Relaxed surfaces of La2InH2 (I4/mmm)

Miller indices refer to the conventional cell with roughly a = 4.1 Å, c = 12.5 Å. A slab's termination, or an adsorbate's site, needn't be the most stable one. Unless it was free, the lattice is the bulk crystal's, which may come from another functional.

A (103) slab (6 H, 3 In and 6 La atoms), relaxed in RPBE:
15
Lattice="4.1293 0 0 -2.0647 8.9703 0 0 0 23.1072" pbc="T T F"
H 2.065 2.13 7.778
La 0 8.696 8.398
La 0 3.24 8.728
In 2.065 6.052 8.753
H 0 0.831 9.076
H 0 8.43 10.713
La 0 0.439 11.546
In 2.065 3.268 11.554
La 0 6.096 11.561
H 2.065 7.076 12.394
H 0 5.705 14.031
In 2.065 0.483 14.354
La 0 3.295 14.38
La 2.065 6.809 14.709
H 2.065 4.405 15.329

A (103) slab with H added as an adsorbate (13 H, 6 In and 12 La atoms), relaxed in RPBE with the first 18 atoms held:
31
Lattice="8.2587 0 0 -2.0647 8.9703 0 0 0 23.1072" pbc="T T F"
H 2.065 2.13 6.528
H 6.194 2.13 6.528
La 0 8.696 7.148
La 4.129 8.696 7.148
La 0 3.24 7.478
La 4.129 3.24 7.478
In 2.065 6.052 7.503
In 6.194 6.052 7.503
H 0 0.831 7.826
H 4.129 0.831 7.826
H 0 8.43 9.463
H 4.129 8.43 9.463
La 0 0.439 10.296
La 4.129 0.439 10.296
In 2.065 3.268 10.304
In 6.194 3.268 10.304
La 0 6.096 10.311
La 4.129 6.096 10.311
H 2.051 7.084 11.17
H 6.208 7.077 11.175
H -0.005 5.711 12.651
H 4.131 5.803 12.86
In 2.064 0.68 13.007
In 6.191 0.55 13.069
La 4.129 3.373 13.131
La -0.006 3.359 13.182
La 1.961 6.841 13.532
La 6.296 6.846 13.539
H 2.08 4.435 14.056
H 6.173 4.441 14.063
H 0.001 6.719 14.788

A (103) slab with H added as an adsorbate (13 H, 6 In and 12 La atoms), relaxed in RPBE with the first 18 atoms held:
31
Lattice="8.2587 0 0 -2.0647 8.9703 0 0 0 23.1072" pbc="T T F"
H 2.065 2.13 6.528
H 6.194 2.13 6.528
La 0 8.696 7.148
La 4.129 8.696 7.148
La 0 3.24 7.478
La 4.129 3.24 7.478
In 2.065 6.052 7.503
In 6.194 6.052 7.503
H 0 0.831 7.826
H 4.129 0.831 7.826
H 0 8.43 9.463
H 4.129 8.43 9.463
La 0 0.439 10.296
La 4.129 0.439 10.296
In 2.065 3.268 10.304
In 6.194 3.268 10.304
La 0 6.096 10.311
La 4.129 6.096 10.311
H 2.055 7.094 11.11
H 6.205 7.085 11.123
H 0.008 5.725 12.761
H 4.117 5.708 12.779
In 2.024 0.441 13.145
In 6.232 0.517 13.109
La 0.065 3.322 13.187
La 4.044 3.301 13.19
La 6.198 6.786 13.426
La 2.058 6.87 13.416
H 2.044 2.302 14.003
H 6.179 4.394 14.069
H 2.07 4.578 14.108

A (103) slab with OH added as an adsorbate (13 H, 6 In, 12 La and 1 O atoms), relaxed in RPBE with the first 18 atoms held:
32
Lattice="8.2587 0 0 -2.0647 8.9703 0 0 0 23.1072" pbc="T T F"
H 2.065 2.13 6.528
H 6.194 2.13 6.528
La 0 8.696 7.148
La 4.129 8.696 7.148
La 0 3.24 7.478
La 4.129 3.24 7.478
In 2.065 6.052 7.503
In 6.194 6.052 7.503
H 0 0.831 7.826
H 4.129 0.831 7.826
H 0 8.43 9.463
H 4.129 8.43 9.463
La 0 0.439 10.296
La 4.129 0.439 10.296
In 2.065 3.268 10.304
In 6.194 3.268 10.304
La 0 6.096 10.311
La 4.129 6.096 10.311
H 2.053 7.087 11.172
H 6.205 7.085 11.178
H -0.01 5.748 12.688
In 2.081 0.789 12.922
H 4.133 5.848 12.863
In 6.172 0.581 13.105
La -0.014 3.357 13.148
La 4.133 3.426 13.138
La 1.954 6.885 13.563
La 6.301 6.908 13.57
H 2.063 4.462 14.052
H 6.189 4.476 14.058
O 0.001 7.065 15.022
H 0.003 7.831 15.624

A (103) slab with OH added as an adsorbate (13 H, 6 In, 12 La and 1 O atoms), relaxed in RPBE with the first 18 atoms held:
32
Lattice="8.2587 0 0 -2.0647 8.9703 0 0 0 23.1072" pbc="T T F"
H 2.065 2.13 6.528
H 6.194 2.13 6.528
La 0 8.696 7.148
La 4.129 8.696 7.148
La 0 3.24 7.478
La 4.129 3.24 7.478
In 2.065 6.052 7.503
In 6.194 6.052 7.503
H 0 0.831 7.826
H 4.129 0.831 7.826
H 0 8.43 9.463
H 4.129 8.43 9.463
La 0 0.439 10.296
La 4.129 0.439 10.296
In 2.065 3.268 10.304
In 6.194 3.268 10.304
La 0 6.096 10.311
La 4.129 6.096 10.311
H 2.065 7.088 11.115
H 6.193 7.081 11.136
H -0.001 5.819 12.835
H 4.134 5.815 12.834
In 2.042 0.643 13.021
In 6.218 0.644 13.03
La -0.001 3.382 13.131
La 4.133 3.375 13.136
La 6.195 6.925 13.448
La 2.065 6.881 13.75
H 2.068 4.373 13.943
H 6.194 4.529 14.076
O 2.048 6.867 15.893
H 2.041 6.937 16.857

A (103) slab (12 H, 6 In and 12 La atoms), relaxed in RPBE with the first 18 atoms held:
30
Lattice="8.2587 0 0 -2.0647 8.9703 0 0 0 23.1072" pbc="T T F"
H 2.065 2.13 6.528
H 6.194 2.13 6.528
La 0 8.696 7.148
La 4.129 8.696 7.148
La 0 3.24 7.478
La 4.129 3.24 7.478
In 2.065 6.052 7.503
In 6.194 6.052 7.503
H 0 0.831 7.826
H 4.129 0.831 7.826
H 0 8.43 9.463
H 4.129 8.43 9.463
La 0 0.439 10.296
La 4.129 0.439 10.296
In 2.065 3.268 10.304
In 6.194 3.268 10.304
La 0 6.096 10.311
La 4.129 6.096 10.311
H 2.064 7.077 11.137
H 6.195 7.08 11.138
H -0.002 5.737 12.79
H 4.13 5.743 12.789
In 2.07 0.529 13.101
In 6.188 0.527 13.097
La -0.001 3.327 13.137
La 4.129 3.33 13.14
La 2.063 6.84 13.456
La 6.194 6.847 13.457
H 2.058 4.44 14.09
H 6.199 4.446 14.079

A (001) slab (4 H, 2 In and 4 La atoms), relaxed in r2SCAN+rVV10 with the first 4 atoms held:
10
Lattice="4.0926 0 0 0 4.0926 0 0 0 26.3566" pbc="T T F"
H 2.046 0 10.968
H 0 2.046 10.968
La 0 0 12.241
In 2.046 2.046 14.116
In 0 0 7.977
La 2.046 2.046 9.643
La 0 0 15.907
H 2.046 0 17.226
H 0 2.046 17.226
La 2.046 2.046 18.353

A (103) slab (10 H, 5 In and 10 La atoms), relaxed in r2SCAN+rVV10:
25
Lattice="4.0926 0 0 -2.0463 8.7936 0 0 0 28.8261" pbc="T T F"
H 2.046 1.78 7.644
La 0 8.281 8.467
La 0 2.97 8.552
In 2.046 5.638 8.757
H 0 0.584 9.108
H 0 8.121 10.765
In 2.046 3.035 11.256
La 0 5.82 11.495
La 0 0.284 11.623
H 2.046 6.749 12.334
H 0 5.339 13.819
La 0 2.964 14.123
In 2.046 0.222 14.413
La 2.046 6.275 14.704
H 2.046 3.899 15.007
H 0 2.489 16.492
La 0 0.16 17.203
La 2.046 3.419 17.331
In 0 6.203 17.57
H 2.046 1.117 18.061
H 2.046 8.654 19.718
In 0 3.601 20.069
La 2.046 6.268 20.274
La 2.046 0.958 20.359
H 0 7.458 21.182

A (112) slab (12 H, 6 In and 12 La atoms), relaxed in r2SCAN+rVV10:
30
Lattice="5.7878 0 0 0 6.9293 0 0 0 30.3538" pbc="T T F"
La 0 4.175 8.035
H 1.27 2.325 8.524
H 4.518 2.325 8.524
In 2.894 5.856 8.694
La 0 0.588 9.464
La 2.894 2.668 10.259
H 1.424 1.035 11.303
H 4.364 1.035 11.303
In 0 4.426 11.28
La 2.894 6.201 12.037
La 0 1.621 13.161
In 2.894 3.28 13.772
H 1.431 6.758 13.859
H 4.357 6.758 13.859
La 0 5.004 14.668
La 2.894 0.394 15.685
H 1.463 5.57 16.494
H 4.325 5.57 16.494
In 0 2.118 16.581
La 2.894 3.778 17.193
La 0 6.127 18.317
In 2.894 0.973 19.073
H 1.47 4.364 19.051
H 4.318 4.364 19.051
La 0 2.73 20.095
La 2.894 4.81 20.89
In 0 6.471 21.66
H 1.624 3.074 21.83
H 4.163 3.074 21.83
La 2.894 1.224 22.319

A (215) slab (14 H, 7 In and 14 La atoms), relaxed in r2SCAN+rVV10:
35
Lattice="9.0285 0 0 -4.3906 7.889 0 0 0 25.2637" pbc="T T F"
H 3.412 0.173 7.823
La 5.754 0.799 8.075
H 4.321 2.549 8.488
In 1.855 5.387 8.538
La 2.044 2.043 8.566
H 5.501 5.466 9.289
La -1.281 6.075 9.3
In -0.993 2.665 9.546
H 1.78 0.14 9.94
La 4.158 7.212 10.087
La 4.868 3.55 10.573
H 2.625 2.61 10.722
In 5.372 0.002 11.213
H 3.562 5.326 11.477
La 1.325 4.446 11.629
H -0.085 0.192 12.251
La 2.248 0.819 12.288
In -1.855 5.337 12.632
La 7.46 1.965 12.975
H 0.765 2.592 13.013
La 3.994 6.228 13.635
H 1.757 5.348 13.786
In 4.337 2.783 14.051
H 7.084 0.175 14.542
La 0.451 7.123 14.691
La 1.16 3.462 15.177
H -1.1 2.644 15.324
In 1.674 0.12 15.718
La -2.429 4.599 15.964
H -0.183 5.208 15.974
La 7.665 0.742 16.697
In 3.463 5.287 16.725
H 5.387 0.236 16.776
La 3.955 1.986 17.189
H 6.297 2.612 17.441

A (316) slab (20 H, 10 In and 20 La atoms), relaxed in r2SCAN+rVV10:
50
Lattice="9.0285 0 0 -1.6079 10.6032 0 0 0 27.7574" pbc="T T F"
H -0.359 10.083 8.086
La 1.986 1.621 8.983
H -1.056 7.723 9.01
La 1.203 8.501 9.072
In 1.793 4.989 9.288
La 6.76 9.607 9.821
In 8.115 2.341 10.064
H 5.487 5.046 10.123
La 7.742 5.681 10.236
H 0.029 10.219 10.184
In 3.573 10.093 10.763
La 4.064 6.685 11.048
H 2.649 2.009 11.146
La 4.914 2.935 11.094
H 6.346 7.506 11.056
H 7.222 9.877 12.122
In 0.955 7.211 12.163
La 1.449 3.735 12.293
H 3.686 4.633 12.27
La 2.155 0.006 12.406
La 7.413 0.981 13.176
H 0.675 1.674 13.243
H 4.546 7.157 13.329
In 7.234 4.365 13.382
La 6.826 7.874 13.451
La 3.13 8.853 14.307
In 4.33 1.759 14.375
H 5.41 9.57 14.429
H 1.86 4.45 14.515
La 4.151 5.143 14.581
La 0.38 6.117 15.351
H 7.878 1.491 15.487
La 1.087 2.388 15.465
H 2.734 6.85 15.636
In -0.027 9.516 15.594
H -0.113 4.115 16.612
La 6.65 3.189 16.664
H 3.61 9.221 16.701
La 5.892 10.042 16.71
In 6.383 6.634 16.995
La 3.822 0.443 17.521
H 6.077 1.078 17.634
H 0.899 6.508 17.573
In 3.449 3.783 17.693
La 3.196 7.119 17.937
In 0.742 1.134 18.469
La -0.275 8.226 18.685
H 1.984 9.004 18.748
La 0.55 4.503 18.774
H 1.287 6.644 19.671

A (219) slab (20 H, 10 In and 20 La atoms), relaxed in r2SCAN+rVV10:
50
Lattice="9.1513 0 0 -2.7454 10.367 0 0 0 26.1997" pbc="T T F"
H -0.866 7.949 7.807
La -0.054 10.16 7.946
In 1.657 3.032 8.348
H 1.64 8.605 8.292
La 0.893 6.321 8.457
H 4.679 9.29 8.883
La 8.24 1.135 9.069
In 7.485 4.372 9.249
La 6.396 7.675 9.373
H -1.828 9.939 9.399
H 3.69 0.378 9.926
La 4.587 2.69 10.006
In 3.656 5.864 10.295
La 2.743 9.156 10.377
H 6.339 1.058 10.495
H -0.025 1.682 11.142
La 0.95 3.918 11.436
In -0.001 7.24 11.537
La 1.875 0.226 11.589
H 2.856 2.433 11.671
H 5.458 3.159 12.171
La 6.353 5.417 12.381
In 5.464 8.759 12.487
La 7.27 1.644 12.688
H 8.112 3.861 12.755
H 1.954 4.675 13.444
La 2.796 6.892 13.512
In 1.857 10.144 13.713
La 3.714 3.119 13.819
H 4.609 5.376 14.028
H 7.21 6.103 14.529
La -0.96 8.31 14.611
In 0.916 1.296 14.663
La -0.035 4.617 14.764
H 0.94 6.854 15.058
H 3.727 7.478 15.705
La 4.578 9.747 15.822
In 6.41 2.672 15.905
La 5.48 5.846 16.194
H 6.377 8.158 16.274
La 3.67 0.86 16.827
H -0.002 8.964 16.801
In 2.582 4.164 16.95
La 1.826 7.401 17.131
H 2.642 9.613 17.316
La 0.022 2.214 17.743
In -0.742 5.504 17.852
H 5.681 10.298 17.908
La -1.776 8.743 18.254
H 1.781 0.587 18.393

A (307) slab (20 H, 10 In and 20 La atoms), relaxed in r2SCAN+rVV10 with the first 19 atoms held:
50
Lattice="4.0926 0 0 -2.0463 23.7054 0 0 0 27.0533" pbc="T T F"
H 2.046 7.525 11.624
La 0 1.049 11.85
La 0 21.49 11.942
H 2.046 15.015 12.168
In 2.046 18.759 12.44
H 2.046 22.504 12.711
La 0 16.029 12.937
La 2.046 12.764 13.029
H 0 6.289 13.255
In 0 10.033 13.527
H 0 13.778 13.798
La 2.046 7.302 14.024
La 0 4.038 14.116
H 0 21.268 14.342
In 2.046 1.307 14.614
H 2.046 5.052 14.885
La 2.046 22.282 15.111
La 0 19.017 15.203
H 2.046 12.542 15.429
H 2.046 2.263 7.845
La 0 3.267 8.714
La 0 23.658 8.708
H 2.046 17.239 8.866
In 2.046 21.121 9.219
H 0 1.073 9.381
La 0 18.441 9.633
La 2.046 15.028 9.835
H 0 8.657 9.964
In 0 12.474 10.332
H 0 16.154 10.446
La 2.046 9.782 10.711
H 2.046 0.027 11.023
La 0 6.473 10.955
In 2.046 3.814 11.293
In 2.046 16.278 15.837
H 2.046 20.032 16.005
La 0 13.51 16.164
La 2.046 10.379 16.438
H 0 3.948 16.609
In 0 7.603 16.679
H 0 11.298 17.024
La 2.046 5.077 17.216
La 0 1.664 17.41
H 0 19.023 17.701
In 0 22.703 17.79
H 2.046 2.864 18.18
La 2.046 20.145 18.311
In 2.046 14.059 18.646
La 0 16.764 18.552
H 2.046 17.96 19.319

A (307) slab (20 H, 10 In and 20 La atoms), relaxed in r2SCAN+rVV10:
50
Lattice="4.0926 0 0 -2.0463 23.7054 0 0 0 26.4172" pbc="T T F"
La 0 5.922 7.847
H 0 23.329 8.005
H 2.046 7.023 8.408
In 2.046 3.493 8.465
La 0 0.844 8.778
H 2.046 14.688 9.02
La 0 21.113 8.994
In 2.046 18.574 9.591
H 2.046 22.263 9.58
La 0 15.907 9.837
La 2.046 12.413 9.939
H 0 6.26 10.108
H 0 13.57 10.466
In 0 10.005 10.788
La 2.046 7.336 10.86
La 0 4.007 11.133
H 0 21.208 11.3
In 2.046 1.262 11.537
H 2.046 5.112 11.753
La 2.046 22.264 12.07
H 2.046 12.468 12.253
La 0 18.978 12.287
In 2.046 16.256 12.647
La 0 13.515 12.939
H 2.046 20.038 12.914
H 0 3.809 13.503
La 2.046 10.332 13.478
In 0 7.591 13.771
La 2.046 4.869 14.13
H 0 11.379 14.164
La 0 1.583 14.347
H 0 18.735 14.664
In 0 22.585 14.88
H 2.046 2.638 15.117
La 2.046 19.84 15.285
In 2.046 13.842 15.629
La 0 16.511 15.557
H 2.046 10.277 15.951
H 2.046 17.587 16.309
La 0 11.434 16.478
La 2.046 7.94 16.58
H 0 1.583 16.838
In 0 5.273 16.826
La 2.046 2.734 17.423
H 0 9.159 17.397
La 2.046 23.003 17.639
H 0 16.824 18.009
In 0 20.354 17.952
H 2.046 0.518 18.412
La 2.046 17.924 18.57

A (116) slab (14 H, 7 In and 14 La atoms), relaxed in r2SCAN+rVV10:
35
Lattice="5.7878 0 0 0 10.7244 0 0 0 26.195" pbc="T T F"
La 0 4.592 7.851
H 1.293 6.532 7.911
H 4.495 6.532 7.911
In 0 1.208 8.239
La 0 8.528 8.347
La 2.894 2.345 9.518
In 2.894 9.751 9.544
H 1.457 4.318 9.613
H 4.331 4.318 9.613
La 2.894 6.28 9.727
La 0 0.107 11.334
H 1.505 2.035 11.425
H 4.283 2.035 11.425
In 0 7.375 11.41
La 0 3.935 11.564
La 2.894 8.467 12.831
In 2.894 5.05 13.098
H 1.548 10.412 13.098
H 4.24 10.412 13.098
La 2.894 1.632 13.364
La 0 6.165 14.631
In 0 2.725 14.785
H 1.505 8.065 14.77
H 4.283 8.065 14.77
La 0 9.992 14.861
La 2.894 3.819 16.468
H 1.457 5.782 16.582
H 4.331 5.782 16.582
In 2.894 0.349 16.651
La 2.894 7.755 16.677
La 0 1.572 17.848
In 0 8.892 17.956
H 1.293 3.568 18.284
H 4.495 3.568 18.284
La 0 5.508 18.344

A (100) slab (12 H, 6 In and 12 La atoms), relaxed in r2SCAN+rVV10:
30
Lattice="4.0926 0 0 0 12.5922 0 0 0 25.8715" pbc="T T F"
H 2.046 3.272 7.798
H 2.046 9.32 7.798
La 0 4.345 7.866
La 0 8.247 7.866
In 0 0 8.119
In 2.046 6.296 9.747
La 2.046 2.001 9.827
La 2.046 10.591 9.827
H 0 3.283 9.892
H 0 9.31 9.892
In 0 0 11.769
H 2.046 3.198 11.938
H 2.046 9.395 11.938
La 0 4.482 11.971
La 0 8.11 11.971
La 2.046 1.814 13.901
H 0 3.098 13.933
H 0 9.494 13.933
La 2.046 10.778 13.901
In 2.046 6.296 14.103
H 2.046 3.013 15.98
La 0 4.295 16.044
La 0 8.297 16.044
H 2.046 9.579 15.98
In 0 0 16.124
In 2.046 6.296 17.752
La 2.046 1.951 18.005
La 2.046 10.641 18.005
H 0 3.024 18.074
H 0 9.568 18.074

A (101) slab (16 H, 8 In and 16 La atoms), relaxed in r2SCAN+rVV10:
40
Lattice="4.0926 0 0 0 13.2405 0 0 0 31.2087" pbc="T T F"
In 0 0.086 8.235
H 0 9.424 8.683
H 2.046 3.02 8.879
La 2.046 10.764 9.009
La 0 3.991 9.241
La 0 7.757 10.406
La 2.046 1.272 10.489
H 2.046 8.964 10.614
H 0 2.446 10.912
In 0 11.918 11.486
In 2.046 5.336 11.565
H 0 8.358 12.642
H 2.046 1.79 12.836
La 2.046 9.588 13.01
La 0 3.031 13.21
La 0 6.542 14.232
La 2.046 13.092 14.206
H 2.046 7.745 14.616
H 0 1.079 14.66
In 0 10.613 15.531
In 2.046 4.187 15.677
H 2.046 0.481 16.549
H 0 7.055 16.592
La 0 1.708 17.002
La 2.046 8.259 16.977
La 2.046 11.77 17.999
La 0 5.212 18.199
H 0 13.011 18.373
H 2.046 6.443 18.567
In 0 9.465 19.644
In 2.046 2.883 19.723
H 2.046 12.355 20.296
H 0 5.836 20.594
La 0 0.288 20.72
La 2.046 7.044 20.803
La 2.046 10.81 21.967
La 0 4.037 22.2
H 0 11.781 22.33
H 2.046 5.376 22.525
In 2.046 1.474 22.973

A (102) slab (12 H, 6 In and 12 La atoms), relaxed in r2SCAN+rVV10 with the first 13 atoms held:
30
Lattice="4.0926 0 0 0 15.0186 0 0 0 25.9341" pbc="T T F"
H 2.046 0.409 11.251
In 2.046 4.164 11.251
H 2.046 7.918 11.251
La 0 1.476 11.945
La 2.046 13.245 12.274
H 0 6.803 12.967
In 0 10.558 12.967
H 0 14.312 12.967
La 2.046 7.87 13.661
La 0 4.621 13.989
In 2.046 1.933 14.683
H 2.046 5.688 14.683
H 2.046 13.197 14.683
H 2.046 2.438 7.895
La 0 3.509 8.679
La 2.046 0.204 8.906
H 0 1.358 9.482
H 0 8.921 9.516
In 0 12.739 9.596
La 2.046 10.093 10.175
La 0 6.816 10.664
La 0 14.231 15.335
La 2.046 11.14 15.861
In 0 8.413 16.265
H 0 12.097 16.359
H 0 4.794 16.469
La 2.046 5.945 17.002
La 0 2.577 17.403
In 2.046 14.886 17.769
H 2.046 3.803 18.094

A (104) slab (36 H, 18 In and 36 La atoms), relaxed in r2SCAN+rVV10:
90
Lattice="8.1852 0 0 0 20.6531 0 0 0 26.8686" pbc="T T F"
H 1.997 5.181 7.851
H 6.188 5.174 7.858
In 0.004 0.405 7.982
La 2.101 2.827 8.228
La 6.083 2.817 8.217
H 0.008 13.679 8.832
H 4.084 13.712 8.832
La 4.093 5.95 8.866
La 0 6.03 8.894
H 8.181 3.581 9.094
In 2.077 8.74 9.174
In 6.107 8.734 9.172
H 4.096 3.515 9.262
La 4.095 11.317 9.264
La 8.182 11.275 9.258
La 2.039 14.669 9.92
La 6.144 14.677 9.865
H 2.038 12.253 10.117
H 6.146 12.264 10.116
H 2.095 1.827 10.338
H 6.092 1.826 10.331
La 2.063 19.968 10.313
La 6.125 19.968 10.304
In 4.084 17.244 10.617
In 0.007 17.266 10.581
H 0.002 0.156 11.329
H 4.094 0.228 11.315
La 0 2.573 11.373
La 4.094 2.631 11.49
H 4.099 10.643 11.487
H 8.178 10.65 11.491
In 2.032 5.369 11.608
In 6.154 5.378 11.615
La 4.093 8.192 11.863
La 8.184 8.226 11.879
La 2.05 11.458 12.463
La 6.135 11.477 12.488
In 4.114 14.278 12.569
In 8.163 14.268 12.576
H 2.032 19.31 12.644
H 6.153 19.302 12.632
H 2.055 9.072 12.787
H 6.129 9.079 12.785
La 2.038 16.975 13.293
La 6.148 16.965 13.264
La 4.101 20.06 13.575
La 8.176 20.07 13.605
H 0.009 7.303 14.083
H 4.084 7.31 14.081
H 4.107 17.725 14.224
H 8.171 17.733 14.237
In 2.025 2.104 14.3
In 6.161 2.114 14.293
La 0.004 4.905 14.381
La 4.089 4.924 14.406
La 2.046 8.19 15.005
La 6.14 8.156 14.99
In 4.107 11.013 15.261
In 8.17 11.004 15.253
H 2.04 5.739 15.381
H 6.146 5.732 15.378
La 2.045 13.751 15.378
La 6.139 13.809 15.496
H 6.136 16.226 15.54
H 2.045 16.154 15.554
In 2.055 19.791 16.252
In 6.132 19.769 16.288
H 0.047 14.556 16.537
H 4.044 14.555 16.531
La 0.014 17.067 16.564
La 4.076 17.067 16.556
H 4.101 4.129 16.751
H 8.178 4.118 16.752
La 4.1 1.713 16.948
La 8.18 1.705 17.003
La 2.044 5.065 17.605
La 6.142 5.107 17.61
H 2.043 12.867 17.607
In 0.032 7.648 17.697
In 4.062 7.642 17.695
H 6.143 12.801 17.775
H 2.055 2.67 18.036
H 6.131 2.703 18.036
La 2.046 10.432 18.003
La 6.139 10.352 17.974
La 4.038 13.555 18.64
La 0.056 13.565 18.652
In 6.135 15.978 18.887
H 4.142 11.201 19.017
H 8.136 11.208 19.011

A (217) slab (32 H, 16 In and 32 La atoms), relaxed in r2SCAN+rVV10:
80
Lattice="9.1513 0 0 1.8303 17.964 0 0 0 25.9036" pbc="T T F"
H 6.363 5.013 8.069
In 8.989 0.266 8.203
H 7.367 13.923 8.265
La 8.141 3.358 8.531
La 7.251 7.192 8.484
La 8.331 16.137 8.537
H 8.961 5.612 8.61
La 9.023 12.251 8.836
H 9.888 14.432 8.802
In 5.721 1.288 9.246
H 2.851 6.241 9.27
In 6.395 10.241 9.276
H 3.874 15.208 9.42
La 4.507 4.522 9.609
La 3.647 8.45 9.694
La 4.586 17.467 9.664
La 5.498 13.526 9.835
H 5.44 6.774 9.877
H 6.404 15.812 9.918
In 1.684 2.555 10.275
H 8.203 7.375 10.543
In 2.707 11.498 10.459
La 0.928 5.822 10.73
H 9.138 16.304 10.68
La 1.939 14.879 10.827
H 1.849 8.011 11.167
La 9.14 9.541 11.173
La 8.279 0.479 11.343
H 2.914 17.017 11.315
In 7.287 3.818 11.776
H 4.553 8.724 11.845
In 8.28 12.883 11.95
H 5.473 17.695 11.861
La 6.354 7.135 12.147
La 7.292 16.129 12.217
La 4.459 1.973 12.365
H 6.21 0.372 12.548
La 5.494 10.911 12.508
H 7.267 9.321 12.629
In 3.615 5.228 12.824
In 4.622 14.196 13.08
H 10.12 10.104 13.275
H 0.196 1.088 13.356
La 2.743 8.514 13.396
La 3.778 17.452 13.538
La 0.944 3.296 13.686
La 1.883 12.289 13.757
H 2.763 1.73 14.043
In 9.107 6.542 13.954
H 3.683 10.701 14.058
In 10.1 15.607 14.127
La 7.279 0.982 14.56
H 5.322 2.408 14.589
La 8.248 9.884 14.731
H 6.387 11.414 14.737
La 6.297 4.546 15.077
H 8.25 3.12 15.223
La 7.308 13.603 15.173
In 5.529 7.926 15.445
H 9.184 12.05 15.361
In 6.552 16.87 15.629
H 1.832 3.613 15.985
H 2.796 12.651 16.026
La 2.738 5.899 16.069
La 3.651 1.957 16.24
La 4.59 10.974 16.209
La 3.729 14.902 16.294
H 4.362 4.217 16.483
In 1.841 9.184 16.628
H 5.385 13.183 16.634
In 0.685 0.173 16.657
H 7.499 4.993 17.101
La 8.364 7.174 17.068
H 8.427 13.813 17.294
La 9.056 3.287 17.366
La 10.136 12.233 17.419
La 9.247 16.067 17.373
H 0.869 5.501 17.639
In 6.568 1.194 17.7
H 1.873 14.412 17.834

A (101) slab (8 H, 4 In and 8 La atoms), relaxed in r2SCAN+rVV10 with the first 8 atoms held:
20
Lattice="4.0926 0 0 -2.0463 6.6203 0 0 0 30.2357" pbc="T T F"
H 2.046 1.729 12.685
La 0 2.939 13.079
La 0 6.506 14.238
H 0 1.096 14.631
In 2.046 4.09 15.604
H 2.046 0.464 16.577
La 0 1.674 16.971
La 0 5.241 18.13
In -2.046 6.619 8.15
H 2.046 2.912 8.8
La 0 3.949 9.001
La 2.046 1.167 10.37
H 0 2.378 10.777
In 2.046 5.292 11.546
H 2.046 6.465 18.553
In 2.046 2.807 19.584
H 0 5.82 20.504
La 0 0.397 20.818
La 0 4.02 21.933
H 2.046 5.184 22.393

A (102) slab (12 H, 6 In and 12 La atoms), relaxed in r2SCAN+rVV10:
30
Lattice="4.0926 0 0 0 15.0186 0 0 0 25.6055" pbc="T T F"
La 0 6.245 7.91
H 2.046 0.035 8.43
H 2.046 7.386 8.385
In 2.046 3.899 8.747
La 0 1.292 9.156
La 2.046 12.848 9.507
H 0 14.037 9.945
H 0 6.752 10.138
In 0 10.526 10.549
La 2.046 7.881 10.806
La 0 4.598 11.353
H 2.046 13.105 11.807
In 2.046 1.908 11.922
H 2.046 5.743 11.868
La 0 14.206 12.411
La 2.046 11.073 13.195
H 0 4.518 13.738
In 0 8.353 13.684
H 0 12.174 13.799
La 2.046 5.663 14.253
La 0 2.379 14.8
In 2.046 14.753 15.056
H 2.046 3.508 15.468
H 2.046 11.242 15.661
La 0 12.431 16.098
La 2.046 8.969 16.45
In 0 6.362 16.859
H 0 2.874 17.221
H 0 10.225 17.175
La 2.046 4.015 17.695
